Relaxed structures from a DFT study of Re on Mo's site in free-standing monolayer 2H-MoSe2

They can include metastable forms and reference structures, such as a clean host or a free molecule. Learned potentials proposed many of the starting structures, and made any amorphous part.

A slab (Mo35ReSe72, net moment 1 μB), relaxed in rev-vdW-DF2:
108
Lattice="19.8217 0 0 -9.9108 17.1661 0 0 0 19" pbc="T T F"
Se 3.328 1.921 7.819
Se 6.618 1.908 7.83
Se 9.914 1.907 7.829
Se 13.214 1.905 7.828
Se 16.517 1.901 7.826
Se -1.645 4.752 7.829
Se 1.655 4.776 7.816
Se 4.962 4.776 7.83
Se 8.262 4.77 7.828
Se 11.565 4.769 7.829
Se 14.868 4.764 7.83
Se -3.304 7.623 7.83
Se -0.002 7.625 7.832
Se 3.304 7.63 7.829
Se 6.609 7.632 7.829
Se 9.912 7.631 7.829
Se 13.214 7.63 7.828
Se -4.961 10.493 7.831
Se -1.656 10.488 7.828
Se 1.648 10.488 7.829
Se 4.951 10.489 7.827
Se 8.257 10.491 7.827
Se 11.56 10.494 7.83
Se -0.004 13.349 7.829
Se 3.297 13.348 7.827
Se 6.599 13.345 7.829
Se -6.618 13.366 7.829
Se -3.308 13.352 7.832
Se 9.905 13.354 7.826
Se -4.946 16.211 7.816
Se -1.651 16.212 7.829
Se 1.648 16.21 7.828
Se 4.946 16.209 7.829
Se 8.223 16.192 7.798
Se 0.024 1.868 7.867
Se -8.281 16.253 7.868
Mo 3.358 0.031 9.501
Mo 9.913 -0.001 9.501
Mo 18.166 2.846 9.5
Mo 1.706 2.891 9.501
Mo 4.97 2.869 9.501
Mo 8.266 2.864 9.501
Mo 11.565 2.861 9.501
Mo 14.867 2.854 9.501
Mo -3.299 5.711 9.501
Mo 0.005 5.712 9.501
Mo 3.298 5.724 9.501
Mo 6.613 5.727 9.501
Mo 9.912 5.723 9.501
Mo 13.217 5.723 9.501
Mo -1.654 8.581 9.501
Mo 1.651 8.582 9.501
Mo 4.955 8.585 9.501
Mo 8.26 8.586 9.501
Mo 11.564 8.585 9.501
Mo 14.863 8.581 9.501
Mo -3.307 11.443 9.501
Mo -0.005 11.441 9.501
Mo 3.301 11.443 9.501
Mo 6.602 11.44 9.501
Mo 9.905 11.449 9.501
Mo -6.614 11.453 9.501
Mo -4.961 14.314 9.501
Mo -1.653 14.305 9.501
Mo 1.649 14.303 9.501
Mo 4.948 14.301 9.5
Mo 8.248 14.312 9.5
Mo 11.548 14.31 9.501
Re 9.798 17.102 9.5
Mo -3.304 17.16 9.501
Mo 3.298 17.164 9.501
Mo 6.607 17.153 9.5
Se 0.023 1.868 11.133
Se -8.282 16.253 11.133
Se 3.327 1.921 11.182
Se 6.618 1.909 11.173
Se 9.914 1.907 11.174
Se 13.214 1.905 11.174
Se 16.517 1.901 11.175
Se -1.645 4.751 11.172
Se 1.655 4.776 11.186
Se 4.962 4.776 11.173
Se 8.262 4.77 11.174
Se 11.565 4.769 11.173
Se 14.868 4.764 11.172
Se -3.304 7.623 11.172
Se -0.002 7.625 11.17
Se 3.304 7.63 11.173
Se 6.609 7.632 11.173
Se 9.912 7.631 11.173
Se 13.214 7.63 11.174
Se -4.961 10.493 11.172
Se -1.656 10.488 11.174
Se 1.648 10.488 11.173
Se 4.952 10.489 11.174
Se 8.257 10.491 11.174
Se 11.559 10.495 11.172
Se -0.003 13.349 11.173
Se 3.298 13.348 11.174
Se 6.599 13.346 11.171
Se -6.619 13.366 11.173
Se -3.308 13.352 11.171
Se 9.905 13.354 11.175
Se -4.947 16.211 11.187
Se -1.651 16.212 11.174
Se 1.649 16.21 11.175
Se 4.946 16.209 11.172
Se 8.223 16.192 11.202

A slab (Mo35ReSe72, charge -1), relaxed in rev-vdW-DF2:
108
Lattice="19.8217 0 0 -9.9108 17.1661 0 0 0 19" pbc="T T F"
Se -8.174 16.163 7.719
Se 3.29 1.885 7.827
Se 6.602 1.898 7.825
Se 9.901 1.905 7.829
Se 13.193 1.909 7.828
Se 16.47 1.935 7.814
Se 1.636 4.734 7.827
Se -1.659 4.782 7.799
Se 4.944 4.752 7.834
Se 8.25 4.768 7.83
Se 11.555 4.773 7.828
Se 14.854 4.786 7.828
Se -3.303 7.632 7.827
Se 0.003 7.618 7.833
Se 3.303 7.619 7.829
Se 6.605 7.631 7.828
Se 9.907 7.637 7.83
Se 13.211 7.639 7.829
Se -4.945 10.489 7.825
Se -1.643 10.486 7.827
Se 1.66 10.486 7.827
Se 4.964 10.497 7.829
Se 8.267 10.509 7.834
Se 11.568 10.5 7.825
Se -6.59 13.345 7.834
Se -3.288 13.343 7.823
Se 0.009 13.346 7.827
Se 3.315 13.355 7.833
Se 6.629 13.382 7.827
Se 9.923 13.374 7.827
Se -4.941 16.201 7.834
Se -1.646 16.204 7.825
Se 1.65 16.211 7.827
Se 4.94 16.211 7.799
Se -0.055 1.827 7.902
Se 8.301 16.301 7.902
Mo 16.413 0.058 9.499
Mo 1.641 2.835 9.5
Mo 4.949 2.836 9.5
Mo 8.248 2.858 9.5
Mo 11.546 2.865 9.499
Mo 14.836 2.879 9.499
Mo 18.067 2.923 9.499
Mo -3.293 5.729 9.499
Mo -0.01 5.702 9.499
Mo 3.289 5.705 9.5
Mo 6.598 5.721 9.5
Mo 9.905 5.726 9.5
Mo 13.203 5.735 9.499
Mo -4.952 8.589 9.499
Mo -1.65 8.581 9.499
Mo 1.656 8.579 9.499
Mo 4.957 8.582 9.499
Mo 8.256 8.592 9.5
Mo 11.56 8.594 9.5
Mo -6.594 11.435 9.5
Mo -3.293 11.441 9.5
Mo 0.01 11.438 9.499
Mo 3.309 11.443 9.499
Mo 6.614 11.465 9.5
Mo 9.93 11.463 9.5
Mo -4.931 14.291 9.5
Mo -1.644 14.298 9.5
Mo 1.654 14.304 9.499
Mo 4.968 14.324 9.499
Mo 8.276 14.327 9.5
Mo -8.226 14.351 9.5
Re -9.66 17.021 9.5
Mo -6.63 17.115 9.5
Mo -3.289 17.159 9.5
Mo -0.004 17.16 9.499
Mo 3.303 17.153 9.499
Se -0.056 1.827 11.097
Se 8.301 16.301 11.097
Se 3.29 1.886 11.173
Se 6.602 1.898 11.175
Se 9.901 1.905 11.17
Se 13.193 1.909 11.169
Se 16.469 1.936 11.184
Se 1.636 4.734 11.172
Se -1.659 4.782 11.199
Se 4.943 4.752 11.166
Se 8.251 4.768 11.17
Se 11.555 4.773 11.171
Se 14.854 4.786 11.17
Se -3.303 7.632 11.171
Se 0.003 7.618 11.165
Se 3.302 7.619 11.17
Se 6.605 7.631 11.171
Se 9.907 7.637 11.17
Se 13.212 7.639 11.17
Se -4.945 10.489 11.174
Se -1.642 10.485 11.171
Se 1.66 10.485 11.172
Se 4.964 10.497 11.17
Se 8.267 10.509 11.166
Se 11.568 10.5 11.175
Se -6.591 13.344 11.167
Se -3.288 13.342 11.177
Se 0.009 13.346 11.171
Se 3.315 13.355 11.165
Se 6.629 13.382 11.172
Se 9.923 13.374 11.173
Se -4.941 16.201 11.167
Se -1.645 16.204 11.174
Se 1.65 16.211 11.172
Se 4.94 16.211 11.199
Se -8.174 16.164 11.281
